Relaxed structures: P4/nmm AcOBr(001) on Fm-3m SrS(100)

1 cell of AcOBr(001) on 1 of SrS(100), with [010] along [011]; the film is strained by −0.8% and −0.8% in the plane and +1.3% along its normal. The learned potential PET-MAD placed the film on the substrate, for up to three pairs of terminations. DFT then relaxed up to 6 Å on each side of the interface, with the rest of the substrate held and the rest of the film rigid, and the same atoms of each slab alone.

The interface (6 Ac, 6 Br, 6 O, 6 S and 6 Sr atoms), relaxed in r2SCAN+rVV10:
30
Lattice="4.2603 0 0 0 4.2603 0 0 0 51.84" pbc="T T F"
S 0.004 0.003 6.652
Sr 2.134 2.133 6.698
Sr 0.005 0.004 9.64
S 2.133 2.134 9.655
S 0 0 12.662
Sr 2.13 2.13 12.662
Sr 0 0 15.674
S 2.13 2.13 15.674
S 0 0 18.655
Sr 2.13 2.13 18.688
Sr 0 0.001 21.593
S 2.131 2.131 21.727
Br 0.003 0.005 24.651
Ac 2.134 2.135 26.074
O 2.134 0.005 27.34
O 0.004 2.135 27.34
Ac 0.004 0.005 28.597
Br 2.135 2.135 30.103
Br 0.006 0.007 32.153
Ac 2.136 2.137 33.662
O 2.133 0.008 34.925
O 0.008 2.134 34.925
Ac 0.004 0.005 36.188
Br 2.135 2.135 37.696
Br 0.006 0.007 39.746
Ac 2.136 2.138 41.218
O 2.142 0.012 42.477
O 0.014 2.14 42.477
Ac 0.007 0.011 43.72
Br 2.131 2.143 45.291

The strained slab of P4/nmm AcOBr(001) alone (6 Ac, 6 Br and 6 O atoms), relaxed in r2SCAN+rVV10:
18
Lattice="4.2603 0 0 0 4.2603 0 0 0 34.56" pbc="T T F"
Br 0.003 0.006 6.865
Ac 2.134 2.136 8.443
O 2.135 0.006 9.706
O 0.005 2.136 9.706
Ac 0.004 0.005 10.96
Br 2.134 2.134 12.461
Br 0.006 0.006 14.51
Ac 2.136 2.136 16.019
O 2.133 0.007 17.282
O 0.007 2.132 17.282
Ac 0.004 0.003 18.546
Br 2.134 2.134 20.054
Br 0.006 0.006 22.103
Ac 2.136 2.137 23.575
O 2.141 0.011 24.834
O 0.014 2.139 24.835
Ac 0.006 0.01 26.077
Br 2.131 2.142 27.648
